Relaxed surfaces of BeCu2SiS4 (I-42m)

Miller indices refer to the conventional cell with roughly a = 5.0 Å, c = 10.6 Å. A slab's termination, or an adsorbate's site, needn't be the most stable one. Unless it was free, the lattice is the bulk crystal's, which may come from another functional.

A (102) slab (6 Be, 12 Cu, 24 S and 6 Si atoms), relaxed in r2SCAN:
48
Lattice="5.0057 0 0 0 14.5779 0 0 0 23.3754" pbc="T T F"
S 1.012 5.658 6.738
S 1.072 12.905 6.779
S 1.334 9.509 7.144
S 1.375 2.199 7.279
Cu 0.388 0.217 7.605
Cu 0.299 7.571 7.555
Be 0.293 11.296 7.579
Si 0.466 4.005 7.871
Cu 2.167 5.736 8.727
Cu 2.22 13.053 8.707
S 3.619 3.93 8.904
Si 2.468 9.455 8.931
S 3.668 11.243 8.914
Be 2.515 2.034 9.041
S 3.646 7.633 9.019
S 3.715 0.331 9.084
Cu 0.054 4.08 10.622
S 1.193 9.464 10.696
Si 4.985 0.376 10.812
S 1.249 2.148 10.799
S 1.214 6.009 10.805
Be 4.933 7.733 10.764
Cu 4.948 11.371 10.784
S 1.249 13.233 10.834
S 3.752 7.742 12.542
S 3.717 0.388 12.57
S 3.752 4.249 12.576
Si 2.483 6.021 12.564
Cu 2.445 9.604 12.591
Be 2.43 13.242 12.611
S 3.696 11.511 12.679
Cu 2.557 2.317 12.753
Be 0.012 4.363 14.335
S 1.212 6.066 14.291
Si 4.97 11.52 14.445
S 1.143 13.342 14.356
S 1.116 2.467 14.471
S 1.165 9.732 14.461
Cu 4.67 0.662 14.648
Cu 4.723 7.922 14.669
Si 2.969 2.392 15.504
Cu 2.891 6.18 15.77
Be 2.796 9.679 15.796
Cu 2.802 13.404 15.821
S 3.878 4.198 16.097
S 3.837 11.466 16.232
S 3.515 0.739 16.637
S 3.574 8.07 16.596

A (101) slab (6 Be, 12 Cu, 24 S and 6 Si atoms), relaxed in r2SCAN with the first 18 atoms held:
48
Lattice="6.3718 0 0 -2.4393 9.2068 0 0 0 27.7184" pbc="T T F"
Be 4.406 0.84 11.596
Be 0 5.443 11.596
S 2.405 0.338 12.2
S 4.371 4.941 12.2
Cu 1.22 2.201 12.728
Cu 3.186 6.804 12.728
S 5.426 1.761 13.249
S 1.02 6.364 13.249
Si 4.406 3.561 13.859
Si 0 8.165 13.859
S 2.399 3.054 14.47
S -2.006 7.657 14.47
Cu 5.625 0.319 14.991
Cu 1.22 4.922 14.991
S -0.946 4.49 15.518
S 1.02 9.094 15.518
Be 2.439 1.68 16.122
Be 4.406 6.283 16.122
S -0.239 3.957 7.492
S 1.919 8.493 7.655
S 0.949 1.077 8.602
S 2.924 5.434 8.555
Cu -1.275 5.534 8.624
Cu 3.119 0.836 8.659
Be 5.488 0.277 9.028
Si 0.027 2.943 9.217
Si 1.912 7.098 9.253
S 4.409 2.151 9.958
S -0.097 6.801 9.99
Cu -1.155 8.798 10.342
Cu 3.196 4.173 10.403
S 2.981 8.257 10.883
S 1.026 3.693 10.998
S 0.461 1.225 16.718
S 2.418 5.765 16.848
Cu 1.249 7.743 17.338
Cu -0.694 3.122 17.351
S 3.489 2.534 17.731
S -1.008 7.212 17.738
Si 2.345 4.209 18.482
Si -1.865 9.164 18.483
Be 3.253 6.676 18.728
Cu 3.29 0.787 19.071
Cu -1.008 5.436 19.081
S 2.528 8.546 19.083
S 0.427 3.806 19.183
S 3.359 5.171 20.073
S 1.486 0.424 20.234

A (001) slab (3 Be, 6 Cu, 12 S and 3 Si atoms), relaxed in r2SCAN:
24
Lattice="5.0057 0 0 0 5.0057 0 0 0 30.0348" pbc="T T F"
Cu 0 2.503 7.943
S 1.413 1.068 8.449
S 3.593 3.938 8.449
Si 0 0 9.708
Be 2.503 2.503 9.699
S 3.767 1.272 10.948
S 1.239 3.734 10.948
Cu 2.503 0 12.346
Cu 0 2.503 12.388
S 1.253 1.243 13.79
S 3.753 3.763 13.79
Be 0 0 15.017
Si 2.503 2.503 15.017
S 3.753 1.243 16.245
S 1.253 3.763 16.245
Cu 0 2.503 17.647
Cu 2.503 0 17.689
S 1.239 1.272 19.087
S 3.767 3.734 19.087
Si 0 0 20.327
Be 2.503 2.503 20.336
S 3.593 1.068 21.585
S 1.413 3.938 21.585
Cu 0 2.503 22.092

A (103) slab (4 Be, 8 Cu, 16 S and 4 Si atoms), relaxed in r2SCAN with the first 12 atoms held:
32
Lattice="5.0057 0 0 -2.5029 9.1897 0 0 0 25.2418" pbc="T T F"
S 1.255 4.788 10.514
Cu 0 6.627 10.957
S 1.248 8.472 11.395
Be 2.503 1.01 11.678
S 3.751 2.737 11.962
Cu 2.503 4.582 12.4
S -1.248 6.421 12.842
Si 2.503 8.154 13.121
S 1.255 0.698 13.4
Cu 0 2.537 13.843
S 1.248 4.382 14.281
Be 0 6.109 14.564
S 1.378 5.539 7.136
S 1.075 9.031 7.316
Si 0.486 7.167 7.992
S 3.865 3.429 8.431
Cu 2.778 1.488 8.502
Be 2.556 5.043 8.778
S -1.301 6.917 9.118
Cu 2.208 8.685 9.287
S 1.158 1.281 9.967
Si -0.028 3.083 10.202
S 1.155 7.885 14.796
Cu 2.209 0.479 15.526
S 3.753 2.266 15.703
Si 2.561 4.044 15.983
S -1.333 5.904 16.248
Cu 2.7 7.97 16.339
Be 0.405 1.97 17.007
S 1.175 0.262 17.535
Cu 0.127 5.039 17.487
S 1.575 3.556 17.833
